Relaxed structures: F-43m GaAs(110) on F-43m GaP(110)

1 cell of GaAs(110) on 1 of GaP(110), with [1-10] along [1-10]; the film is strained by −3.8% and −3.8% in the plane and +2.5% along its normal. The learned potential PET-MAD placed the film on the substrate, for up to three pairs of terminations. DFT then relaxed up to 6 Å on each side of the interface, with the rest of the substrate held and the rest of the film rigid, and the same atoms of each slab alone.

The strained slab of F-43m GaAs(110) alone (12 As and 12 Ga atoms), relaxed in r2SCAN+rVV10:
24
Lattice="3.8427 0 0 0 5.4344 0 0 0 38.4" pbc="T T F"
As 0 1.16 7.651
Ga 1.921 2.369 8.364
Ga 0 0.093 9.88
As 1.922 4.093 10.025
As 0.001 1.344 12.003
Ga 1.922 2.768 12.064
Ga 0.002 0.068 14.083
As 1.924 4.091 14.083
As 0.002 1.373 16.129
Ga 1.923 2.785 16.129
Ga 0.002 0.068 18.175
As 1.924 4.091 18.175
As 0.002 1.373 20.221
Ga 1.923 2.785 20.222
Ga 0.002 0.068 22.268
As 1.924 4.091 22.268
As 0.002 1.373 24.314
Ga 1.923 2.785 24.314
Ga 0.004 0.048 26.332
As 1.925 4.062 26.383
As 0.006 1.373 28.365
Ga 1.928 2.8 28.507
Ga 3.84 5.082 30.027
As 1.92 3.873 30.733
